Relaxed structures: Fddd RuAl2(111) on Ia-3 La2O3(110)

4 cells of RuAl2(111) on 1 of La2O3(110), with [10-1] along [1-1-1]; the film is strained by +4.7% and −2.9% in the plane and −0.8% along its normal. The learned potential PET-MAD placed the film on the substrate, for up to three pairs of terminations. DFT then relaxed up to 6 Å on each side of the interface, with the rest of the substrate held and the rest of the film rigid, and the same atoms of each slab alone.

The interface (96 Al, 40 La, 60 O and 48 Ru atoms), relaxed in r2SCAN+rVV10:
244
Lattice="9.8162 0 0 -3.2721 9.2548 0 0 0 56" pbc="T T F"
O 5.573 0.933 7.534
La 1.867 5.608 7.483
O 5.866 8.563 7.579
La 4.71 3.201 7.723
O 4.21 5.542 7.666
La -1.835 7.83 7.69
O -0.43 5.976 7.774
La 7.859 1.274 7.885
O 2.182 3.456 7.886
O 6.941 3.511 7.981
O -0.828 9.176 9.199
La 4.751 7.072 9.281
O 2.235 6.875 9.364
O -0.577 2.401 9.508
La -1.573 4.601 9.504
O 7.155 6.83 9.604
La 1.604 9.248 9.555
La 1.767 2.192 9.816
O 4.268 2.349 9.836
O 7.274 0.117 9.851
O 7.106 3.474 11.427
O 4.337 5.976 11.416
La -1.453 7.955 11.395
O -0.543 5.659 11.537
La 8.341 1.429 11.592
La 1.822 6.041 11.593
O 0.886 0.883 11.744
O 2.224 3.686 11.665
O 0.866 8.359 11.729
La 4.739 3.617 11.802
La 7.994 4.759 13.345
O 4.167 9.246 13.274
O -2.488 7.166 13.363
O 4.056 2.019 13.484
La 1.636 2.314 13.574
La 4.908 6.941 13.574
O -0.784 2.609 13.663
O 2.488 6.716 13.784
La 1.822 9.123 13.802
O 5.649 4.636 13.874
La 8.367 1.025 15.349
O 2.377 3.726 15.42
O -0.895 5.52 15.435
O 1.041 0.953 15.51
La 4.722 3.207 15.578
La -1.823 7.834 15.578
O 0.551 8.241 15.646
O 5.993 1.169 15.735
O 5.503 7.937 15.72
La 1.45 5.916 15.806
O 5.76 4.558 17.281
O 8.775 2.271 17.371
La 1.45 2.446 17.353
O 2.721 7.071 17.492
La 4.908 0 17.581
La -1.636 4.627 17.581
O 3.823 2.184 17.671
La 5.095 6.809 17.81
O -2.231 6.984 17.792
O 0.784 4.697 17.881
O 1.041 1.318 19.442
La 5.095 3.339 19.357
O 0.551 8.085 19.428
O 5.993 1.014 19.517
La 8.367 1.421 19.585
La 1.822 6.048 19.585
O 7.439 3.735 19.728
O 4.167 5.529 19.742
O 5.503 8.302 19.653
La -1.823 8.23 19.813
O 0.897 4.604 21.306
La 4.716 0.131 21.367
O 4.049 2.541 21.378
O 7.309 6.659 21.514
La 1.633 2.288 21.633
La 4.905 6.963 21.587
O 2.48 7.228 21.678
O 2.365 0.004 21.82
O 9.021 2.058 21.839
La -1.447 4.512 21.778
O 5.681 0.905 23.435
La 1.83 5.636 23.358
O 4.291 5.599 23.516
O 5.59 8.311 23.505
La 4.774 3.244 23.56
La -1.834 7.959 23.611
O 7.177 3.653 23.676
O -0.542 5.892 23.697
O 2.264 3.331 23.787
La 7.965 1.236 23.876
O 2.553 0.303 24.911
La -1.49 4.753 25.438
O 2.166 6.907 25.411
La 4.684 6.976 25.395
O -0.571 2.431 25.541
La 4.813 0.025 25.619
O 7.123 6.819 25.608
O 4.619 2.424 25.747
La 1.919 2.247 25.904
O 3.96 9.164 25.899
Al 1.794 6.374 27.071
Al 5.509 2.816 27.242
Al 8.895 2.046 27.254
Al 7.042 7.252 27.341
Al 4.025 9.104 27.777
Al 3.26 4.378 28.176
Al -0.891 9.048 28.235
Ru 4.813 0.227 28.44
Al 8.124 4.387 28.431
Ru 0.742 4.697 28.399
Ru -0.052 0.164 28.504
Ru 5.704 4.905 28.476
Ru 7.169 2.041 29.205
Ru 3.026 6.658 29.273
Ru 2.292 2.012 29.401
Al 0.59 7.237 29.383
Al 5.408 7.357 29.424
Ru -1.854 6.646 29.473
Al -0.116 2.629 29.615
Al 4.669 2.707 29.629
Al 2.98 8.958 30.399
Al 2.101 4.361 30.528
Al -1.969 9.039 30.618
Al 6.951 4.382 30.656
Al 3.761 0.48 30.823
Al 8.645 0.513 30.831
Al -0.334 5.134 30.827
Al 4.529 5.226 30.799
Al 1.923 6.876 31.694
Al 6.814 6.898 31.744
Al 1.161 2.25 31.796
Al 6.048 2.174 31.762
Ru 3.602 2.886 32.045
Ru 8.475 2.85 32.026
Ru 4.364 7.519 32.031
Ru -0.512 7.502 32.052
Ru 0.164 0.034 32.978
Ru 5.072 0.034 32.978
Ru 0.982 4.662 32.978
Ru 5.89 4.662 32.978
Al 2.609 0.668 33.23
Al 7.517 0.668 33.23
Al -1.481 5.295 33.23
Al 3.427 5.295 33.23
Al 0.011 2.416 34.175
Al 4.919 2.416 34.175
Al 0.829 7.043 34.175
Al 5.737 7.043 34.175
Al 2.462 3.15 34.468
Al 7.37 3.15 34.468
Al -1.628 7.777 34.468
Al 3.28 7.777 34.468
Al 3.966 0.27 35.413
Al 8.874 0.27 35.413
Al -0.124 4.897 35.413
Al 4.784 4.897 35.413
Ru 1.5 0.905 35.667
Ru 6.408 0.905 35.667
Ru 2.317 5.532 35.667
Ru 7.226 5.532 35.667
Ru 3.819 2.691 36.624
Ru 8.727 2.691 36.624
Ru -0.271 7.318 36.624
Ru 4.637 7.318 36.624
Al 1.356 3.324 36.876
Al 6.264 3.324 36.876
Al -2.734 7.951 36.876
Al 2.174 7.951 36.876
Al 2.848 0.445 37.821
Al 7.756 0.445 37.821
Al -1.242 5.072 37.821
Al 3.666 5.072 37.821
Al 0.391 1.179 38.114
Al 5.299 1.179 38.114
Al 1.209 5.806 38.114
Al 6.117 5.806 38.114
Al 2.713 2.926 39.059
Al 7.621 2.926 39.059
Al -1.378 7.553 39.059
Al 3.53 7.553 39.059
Ru 0.246 3.561 39.313
Ru 5.155 3.561 39.313
Ru 1.064 8.188 39.313
Ru 5.973 8.188 39.313
Ru 1.748 0.719 40.27
Ru 6.656 0.719 40.27
Ru 2.566 5.347 40.27
Ru 7.474 5.347 40.27
Al 4.193 1.353 40.522
Al 9.101 1.353 40.522
Al 0.103 5.98 40.522
Al 5.011 5.98 40.522
Al 1.595 3.101 41.467
Al 6.503 3.101 41.467
Al -2.495 7.728 41.467
Al 2.413 7.728 41.467
Al -0.862 3.835 41.76
Al 4.046 3.835 41.76
Al -0.044 8.462 41.76
Al 4.864 8.462 41.76
Al 0.641 0.954 42.705
Al 5.549 0.954 42.705
Al 1.459 5.582 42.705
Al 6.368 5.582 42.705
Ru 3.083 1.59 42.959
Ru 7.992 1.59 42.959
Ru -1.007 6.217 42.959
Ru 3.901 6.217 42.959
Ru 0.475 3.351 43.885
Ru 5.383 3.351 43.885
Ru 1.293 7.979 43.885
Ru 6.201 7.979 43.885
Al 2.914 3.994 44.174
Al 7.822 3.994 44.174
Al -1.176 8.622 44.174
Al 3.732 8.622 44.174
Al 4.381 1.072 45.119
Al 9.29 1.072 45.119
Al 0.291 5.699 45.119
Al 5.199 5.699 45.119
Al 1.923 1.835 45.435
Al 6.831 1.835 45.435
Al -2.168 6.463 45.435
Al 2.74 6.463 45.435
Al -0.579 3.495 46.304
Al 4.329 3.495 46.304
Al 0.239 8.122 46.304
Al 5.147 8.122 46.304
Ru 1.812 4.208 46.521
Ru 6.72 4.208 46.521
Ru -2.278 8.836 46.521
Ru 2.63 8.836 46.521
Ru 3.238 1.446 47.542
Ru 8.146 1.446 47.542
Ru -0.852 6.073 47.542
Ru 4.056 6.073 47.542
Al 0.79 1.788 47.944
Al 5.698 1.788 47.944
Al 1.608 6.415 47.944
Al 6.516 6.415 47.944
Al 3.25 3.799 48.555
Al 8.159 3.799 48.555
Al -0.84 8.427 48.555
Al 4.068 8.427 48.555

The strained slab of Fddd RuAl2(111) alone (96 Al and 48 Ru atoms), relaxed in r2SCAN+rVV10:
144
Lattice="9.8162 0 0 -3.2721 9.2548 0 0 0 34.56" pbc="T T F"
Al 0.72 2.416 6.671
Al 5.628 2.416 6.671
Al 1.538 7.043 6.671
Al 6.446 7.043 6.671
Al 3.187 4.41 7.31
Al 8.095 4.41 7.31
Al -0.903 9.037 7.31
Al 4.005 9.037 7.31
Ru 4.825 0.142 7.709
Ru 9.733 0.142 7.709
Ru 0.735 4.77 7.709
Ru 5.643 4.77 7.709
Ru 2.161 1.983 8.701
Ru 7.069 1.983 8.701
Ru -1.929 6.61 8.701
Ru 2.979 6.61 8.701
Al -0.352 2.716 8.938
Al 4.557 2.716 8.938
Al 0.466 7.343 8.938
Al 5.375 7.343 8.938
Al 2.086 4.346 9.81
Al 6.994 4.346 9.81
Al -2.004 8.973 9.81
Al 2.904 8.973 9.81
Al 3.713 0.513 10.128
Al 8.621 0.513 10.128
Al -0.377 5.14 10.128
Al 4.531 5.14 10.128
Al 1.092 2.206 11.062
Al 6 2.206 11.062
Al 1.91 6.833 11.062
Al 6.818 6.833 11.062
Ru 3.532 2.853 11.357
Ru 8.44 2.853 11.357
Ru -0.558 7.48 11.357
Ru 4.35 7.48 11.357
Ru 0.126 0.008 12.29
Ru 5.034 0.008 12.29
Ru 0.944 4.636 12.29
Ru 5.853 4.636 12.29
Al 2.571 0.642 12.542
Al 7.479 0.642 12.542
Al -1.519 5.269 12.542
Al 3.389 5.269 12.542
Al -0.027 2.39 13.488
Al 4.881 2.39 13.488
Al 0.791 7.017 13.488
Al 5.699 7.017 13.488
Al 2.424 3.124 13.78
Al 7.332 3.124 13.78
Al -1.666 7.751 13.78
Al 3.242 7.751 13.78
Al 3.928 0.243 14.725
Al 8.836 0.243 14.725
Al -0.162 4.871 14.725
Al 4.746 4.871 14.725
Ru 1.462 0.879 14.979
Ru 6.37 0.879 14.979
Ru 2.28 5.506 14.979
Ru 7.188 5.506 14.979
Ru 3.781 2.664 15.936
Ru 8.69 2.664 15.936
Ru -0.309 7.292 15.936
Ru 4.599 7.292 15.936
Al 1.318 3.298 16.188
Al 6.226 3.298 16.188
Al -2.772 7.925 16.188
Al 2.136 7.925 16.188
Al 2.81 0.419 17.134
Al 7.718 0.419 17.134
Al -1.28 5.046 17.134
Al 3.628 5.046 17.134
Al 0.353 1.153 17.426
Al 5.261 1.153 17.426
Al 1.171 5.78 17.426
Al 6.079 5.78 17.426
Al 2.675 2.9 18.371
Al 7.583 2.9 18.371
Al -1.415 7.527 18.371
Al 3.493 7.527 18.371
Ru 0.209 3.535 18.625
Ru 5.117 3.535 18.625
Ru 1.027 8.162 18.625
Ru 5.935 8.162 18.625
Ru 1.71 0.693 19.582
Ru 6.618 0.693 19.582
Ru 2.528 5.321 19.582
Ru 7.437 5.321 19.582
Al 4.155 1.327 19.834
Al 9.063 1.327 19.834
Al 0.065 5.954 19.834
Al 4.973 5.954 19.834
Al 1.557 3.075 20.779
Al 6.465 3.075 20.779
Al -2.533 7.702 20.779
Al 2.375 7.702 20.779
Al -0.9 3.809 21.072
Al 4.008 3.809 21.072
Al -0.082 8.436 21.072
Al 4.826 8.436 21.072
Al 0.604 0.928 22.017
Al 5.512 0.928 22.017
Al 1.422 5.556 22.017
Al 6.33 5.556 22.017
Ru 3.046 1.564 22.271
Ru 7.954 1.564 22.271
Ru -1.045 6.191 22.271
Ru 3.864 6.191 22.271
Ru 0.437 3.325 23.197
Ru 5.346 3.325 23.197
Ru 1.256 7.953 23.197
Ru 6.164 7.953 23.197
Al 2.877 3.968 23.486
Al 7.785 3.968 23.486
Al -1.214 8.596 23.486
Al 3.695 8.596 23.486
Al 4.344 1.046 24.431
Al 9.252 1.046 24.431
Al 0.253 5.673 24.431
Al 5.162 5.673 24.431
Al 1.885 1.809 24.747
Al 6.793 1.809 24.747
Al -2.205 6.437 24.747
Al 2.703 6.437 24.747
Al -0.617 3.469 25.616
Al 4.291 3.469 25.616
Al 0.201 8.096 25.616
Al 5.109 8.096 25.616
Ru 1.774 4.182 25.833
Ru 6.682 4.182 25.833
Ru -2.316 8.81 25.833
Ru 2.592 8.81 25.833
Ru 3.2 1.419 26.854
Ru 8.109 1.419 26.854
Ru -0.89 6.047 26.854
Ru 4.018 6.047 26.854
Al 0.752 1.762 27.256
Al 5.66 1.762 27.256
Al 1.57 6.389 27.256
Al 6.478 6.389 27.256
Al 3.213 3.773 27.867
Al 8.121 3.773 27.867
Al -0.877 8.4 27.867
Al 4.031 8.4 27.867

The interface (96 Al, 40 La, 60 O and 48 Ru atoms), relaxed in r2SCAN+rVV10:
244
Lattice="9.8162 0 0 -3.2721 9.2548 0 0 0 56" pbc="T T F"
O 0.89 4.561 7.448
La 4.711 0.272 7.505
O 4.1 2.507 7.516
O 7.115 6.402 7.648
La 1.665 2.4 7.736
La 4.948 6.988 7.709
O 2.652 7.501 7.728
La -1.365 4.477 7.895
O -0.659 2.122 7.986
O 2.568 0.045 8.06
La 1.816 5.771 9.225
O 4.325 5.663 9.432
O 5.628 8.332 9.392
O 5.627 0.937 9.478
La -1.796 7.83 9.515
La 4.753 3.272 9.612
O 7.13 3.611 9.707
O -0.551 5.779 9.708
La 8.031 1.32 9.822
O 2.262 3.368 9.756
O -0.788 9.168 11.306
O 2.236 6.903 11.371
La 4.723 7.082 11.404
O -0.532 2.456 11.529
La 4.898 0.006 11.609
La -1.616 4.638 11.609
O 7.094 6.813 11.659
La 1.826 2.185 11.82
O 4.312 2.358 11.819
O 7.343 0.053 11.902
O 7.095 3.458 13.431
O 4.314 5.945 13.446
La -1.45 7.966 13.361
O -0.551 5.642 13.521
La 8.367 1.421 13.589
La 1.822 6.048 13.589
O 0.895 0.901 13.746
O 2.231 3.675 13.657
O 0.895 8.362 13.732
La 4.722 3.602 13.817
O 4.167 9.246 15.292
La 7.994 4.759 15.364
O -2.488 7.166 15.382
O 4.056 2.019 15.503
La 1.636 2.314 15.593
La 4.908 6.941 15.593
O -0.784 2.609 15.682
O 2.488 6.716 15.803
La 1.822 9.123 15.821
O 5.649 4.636 15.893
La 8.367 1.025 17.368
O 2.377 3.726 17.439
O 1.041 0.953 17.528
O -0.895 5.52 17.454
La 4.722 3.207 17.596
La -1.823 7.834 17.596
O 5.503 7.937 17.739
O 0.551 8.241 17.664
O 5.993 1.169 17.754
La 1.45 5.916 17.825
O 5.76 4.558 19.3
O 8.775 2.271 19.389
La 1.45 2.446 19.372
O 2.721 7.071 19.511
La 4.908 0 19.6
La -1.636 4.627 19.6
O 3.823 2.184 19.69
La 5.095 6.809 19.828
O -2.231 6.984 19.811
O 0.784 4.697 19.9
La 5.087 3.28 21.389
O 6.005 1.004 21.531
O 1.002 1.389 21.462
O 0.583 8.094 21.467
La 1.843 6.085 21.588
La 8.343 1.408 21.67
O 4.198 5.5 21.725
O 5.549 8.293 21.685
O 7.461 3.757 21.803
La -1.762 8.307 21.751
O 4.037 2.598 23.397
O 0.863 4.781 23.432
O -2.278 6.763 23.521
La 5.029 6.835 23.515
La 4.766 0.096 23.567
La 1.64 2.407 23.594
O 2.691 7.249 23.555
O 2.309 0.17 23.796
La -1.464 4.463 23.816
O 9.021 2.122 23.935
O 6.043 1.308 25.108
La 1.936 5.817 25.322
La -1.724 8.096 25.428
O 5.602 8.145 25.534
La 4.821 3.263 25.645
O 6.863 4.461 25.58
O 4.263 5.778 25.573
O 0.617 7.835 25.612
O 2.378 3.403 25.656
La 8.059 1.056 26.043
Al 4.805 7.075 26.784
Al 7.079 5.085 27.221
Al 2.051 2.76 27.262
Al 0.864 7.745 27.381
Al 5.291 0.903 28.214
Al -0.452 3.34 28.179
Al 3.474 5.429 28.355
Al -2.131 7.923 28.423
Ru 3.145 7.927 28.45
Ru 0.728 1.12 28.478
Ru 4.846 3.343 28.518
Ru -0.821 5.792 28.497
Ru 5.802 6.187 29.195
Al 5.447 8.751 29.291
Ru 7.39 1.572 29.397
Al 3.117 1.714 29.51
Ru 1.746 3.865 29.456
Ru 0.054 8.483 29.527
Al 7.245 4.052 29.59
Al 1.472 6.371 29.598
Al -0.151 2.196 30.562
Al 2.35 9.113 30.618
Al 3.971 4.454 30.659
Al -1.726 6.787 30.667
Al 3.925 7.065 30.835
Al 1.35 0.136 30.855
Al 5.522 2.402 30.872
Al -0.188 4.749 30.865
Al 8.025 0.526 31.742
Al 2.262 2.825 31.784
Al 6.362 5.171 31.8
Al 0.676 7.491 31.837
Ru 3.709 0.759 32.094
Ru 7.79 3.078 32.076
Ru 2.081 5.373 32.107
Ru 6.144 7.666 32.078
Ru 0.529 1.214 33.018
Ru 4.619 3.527 33.018
Ru -1.107 5.841 33.018
Ru 2.983 8.155 33.018
Al 6.037 1.416 33.27
Al 0.311 3.729 33.27
Al 4.401 6.043 33.27
Al -1.325 8.357 33.27
Al 2.825 1.863 34.216
Al 6.915 4.177 34.216
Al 1.189 6.49 34.216
Al 5.279 8.804 34.216
Al 8.427 2.105 34.509
Al 2.7 4.418 34.509
Al 6.79 6.732 34.509
Al 1.064 9.046 34.509
Al 1.119 0.248 35.453
Al 5.209 2.562 35.453
Al -0.517 4.876 35.453
Al 3.573 7.19 35.453
Ru 6.63 0.449 35.708
Ru 0.904 2.763 35.708
Ru 4.995 5.076 35.708
Ru -0.732 7.39 35.708
Ru 3.451 0.918 36.664
Ru 7.541 3.231 36.664
Ru 1.815 5.545 36.664
Ru 5.905 7.859 36.664
Al 8.959 1.12 36.916
Al 3.233 3.433 36.916
Al 7.323 5.747 36.916
Al 1.597 8.061 36.916
Al 5.747 1.567 37.862
Al 0.021 3.881 37.862
Al 4.111 6.194 37.862
Al -1.615 8.508 37.862
Al 1.532 1.809 38.155
Al 5.622 4.122 38.155
Al -0.104 6.436 38.155
Al 3.986 8.75 38.155
Al 8.131 2.266 39.099
Al 2.405 4.58 39.099
Al 6.495 6.894 39.099
Al 0.769 9.207 39.099
Ru 9.553 0.153 39.353
Ru 3.826 2.467 39.353
Ru 7.916 4.78 39.353
Ru 2.19 7.094 39.353
Ru 6.373 0.622 40.31
Ru 0.647 2.935 40.31
Ru 4.737 5.249 40.31
Ru -0.989 7.563 40.31
Al 2.065 0.824 40.562
Al 6.155 3.137 40.562
Al 0.429 5.451 40.562
Al 4.519 7.765 40.562
Al 8.669 1.271 41.508
Al 2.943 3.585 41.508
Al 7.033 5.898 41.508
Al 1.307 8.212 41.508
Al 4.454 1.513 41.801
Al -1.272 3.826 41.801
Al 2.818 6.14 41.801
Al -2.908 8.454 41.801
Al 1.237 1.97 42.745
Al 5.327 4.284 42.745
Al -0.399 6.598 42.745
Al 3.691 8.911 42.745
Ru 6.748 2.171 42.999
Ru 1.022 4.484 42.999
Ru 5.112 6.798 42.999
Ru -0.614 9.112 42.999
Ru 9.278 0.299 43.925
Ru 3.552 2.612 43.925
Ru 7.642 4.926 43.925
Ru 1.916 7.24 43.925
Al 4.981 0.499 44.214
Al -0.745 2.813 44.214
Al 3.345 5.126 44.214
Al -2.381 7.44 44.214
Al 1.737 0.908 45.16
Al 5.827 3.222 45.16
Al 0.101 5.535 45.16
Al 4.191 7.849 45.16
Al 7.367 1.158 45.476
Al 1.641 3.471 45.476
Al 5.731 5.785 45.476
Al 0.005 8.099 45.476
Al 4.039 1.666 46.345
Al 8.129 3.98 46.345
Al 2.403 6.293 46.345
Al 6.493 8.607 46.345
Ru -0.175 1.845 46.562
Ru 3.915 4.158 46.562
Ru -1.811 6.472 46.562
Ru 2.279 8.786 46.562
Ru 6.561 2.268 47.583
Ru 0.835 4.582 47.583
Ru 4.925 6.896 47.583
Ru -0.801 9.21 47.583
Al 7.699 0.074 47.984
Al 1.973 2.388 47.984
Al 6.063 4.702 47.984
Al 0.337 7.015 47.984
Al 4.686 0.751 48.596
Al -1.041 3.064 48.596
Al 3.05 5.378 48.596
Al -2.677 7.692 48.596
